Relaxed structures from a DFT study of these cases:
- LaYO3 (Pnma)
- perovskite LaYO3; stress-free
- ilmenite-type LaYO3; stress-free
- 4H hexagonal LaYO3; stress-free

They can include metastable forms, forms that only their symmetry keeps from distorting, and reference structures, such as a clean host or a free molecule. Many lattices were held, and may come from another functional. Learned potentials proposed many of the starting structures, and made any amorphous part.

A crystal, started in the perovskite structure (LaYO3), relaxed in PBEsol with the lattice free:
{"group": "Pnma", "cell": {"a": 6.042, "b": 8.47, "c": 5.84}, "sites": [["La", "4c", 0.05, 0.25, 0.0172], ["O", "4c", 0.0608, 0.75, 0.3683], ["O", "8d", 0.1953, 0.5709, 0.8062], ["Y", "4b", 0, 0, 0.5]]}

A crystal, started in the perovskite structure (LaYO3), relaxed in r2SCAN+rVV10 with the lattice free:
{"group": "Pnma", "cell": {"a": 6.078, "b": 8.491, "c": 5.871}, "sites": [["La", "4c", 0.0496, 0.25, 0.0153], ["O", "4c", 0.0593, 0.75, 0.3704], ["O", "8d", 0.1932, 0.5686, 0.8088], ["Y", "4b", 0, 0, 0.5]]}

A crystal, started in the perovskite structure (LaYO3), relaxed in LDA with the lattice free:
{"group": "Pnma", "cell": {"a": 6.001, "b": 8.385, "c": 5.8}, "sites": [["La", "4c", 0.0514, 0.25, 0.0174], ["O", "4c", 0.0603, 0.75, 0.3685], ["O", "8d", 0.1958, 0.5709, 0.8058], ["Y", "4b", 0, 0, 0.5]]}

A crystal, started in the ilmenite structure (LaYO3), relaxed in PBEsol with the lattice free:
{"group": "R-3", "cell": {"a": 5.95, "c": 15.325}, "sites": [["La", "6c", 0, 0, 0.3664], ["O", "18f", 0.0198, 0.7215, 0.7525], ["Y", "6c", 0, 0, 0.1455]]}

A crystal, started in the ilmenite structure (LaYO3), loosely relaxed in r2SCAN+rVV10 with the lattice free:
{"group": "R-3", "cell": {"a": 5.979, "c": 15.4}, "sites": [["La", "6c", 0, 0, 0.3669], ["O", "18f", 0.0201, 0.721, 0.7526], ["Y", "6c", 0, 0, 0.1456]]}

A crystal, started in the ilmenite structure (LaYO3), loosely relaxed in LDA with the lattice free:
{"group": "R-3", "cell": {"a": 5.913, "c": 15.129}, "sites": [["La", "6c", 0, 0, 0.367], ["O", "18f", 0.0207, 0.7233, 0.7523], ["Y", "6c", 0, 0, 0.145]]}

A crystal, started in the hexagonal perovskite structure (LaYO3), relaxed in PBEsol with the lattice free:
{"group": "Cc", "cell": {"a": 5.874, "b": 10.862, "c": 10.186, "beta": 90.19}, "sites": [["La", "4a", 0.0018, 0.0348, 0.9098], ["La", "4a", 0.0527, 0.3613, 0.7375], ["O", "4a", 0.1734, 0.4237, 0.2584], ["O", "4a", 0.2209, 0.1604, 0.7604], ["O", "4a", 0.2373, 0.1395, 0.381], ["O", "4a", 0.2541, 0.3566, 0.947], ["O", "4a", 0.3041, 0.3292, 0.5514], ["O", "4a", 0.3462, 0.0641, 0.0469], ["Y", "4a", 0.0034, 0.3004, 0.4064], ["Y", "4a", 0.4446, 0.1364, 0.5777]]}

A crystal, started in the hexagonal perovskite structure (LaYO3), loosely relaxed in r2SCAN+rVV10 with the lattice free:
{"group": "Cc", "cell": {"a": 5.903, "b": 10.911, "c": 10.228, "beta": 90.48}, "sites": [["La", "4a", 0.0015, 0.0342, 0.91], ["La", "4a", 0.0508, 0.3603, 0.7373], ["O", "4a", 0.1736, 0.4233, 0.2583], ["O", "4a", 0.2204, 0.1594, 0.7597], ["O", "4a", 0.2364, 0.1405, 0.3801], ["O", "4a", 0.254, 0.3552, 0.9481], ["O", "4a", 0.3053, 0.3297, 0.5522], ["O", "4a", 0.3474, 0.0636, 0.0464], ["Y", "4a", 0.0035, 0.3008, 0.4063], ["Y", "4a", 0.4458, 0.1368, 0.5781]]}

A crystal, started in the hexagonal perovskite structure (LaYO3), loosely relaxed in LDA with the lattice free:
{"group": "Cc", "cell": {"a": 5.831, "b": 10.767, "c": 10.113, "beta": 90.28}, "sites": [["La", "4a", 0.0015, 0.0347, 0.9098], ["La", "4a", 0.0515, 0.3608, 0.7373], ["O", "4a", 0.1738, 0.4236, 0.2581], ["O", "4a", 0.2214, 0.1599, 0.7601], ["O", "4a", 0.2376, 0.1399, 0.3816], ["O", "4a", 0.2541, 0.3561, 0.9467], ["O", "4a", 0.3037, 0.3294, 0.5519], ["O", "4a", 0.3462, 0.0639, 0.0466], ["Y", "4a", 0.0034, 0.3005, 0.4065], ["Y", "4a", 0.4454, 0.1366, 0.5779]]}
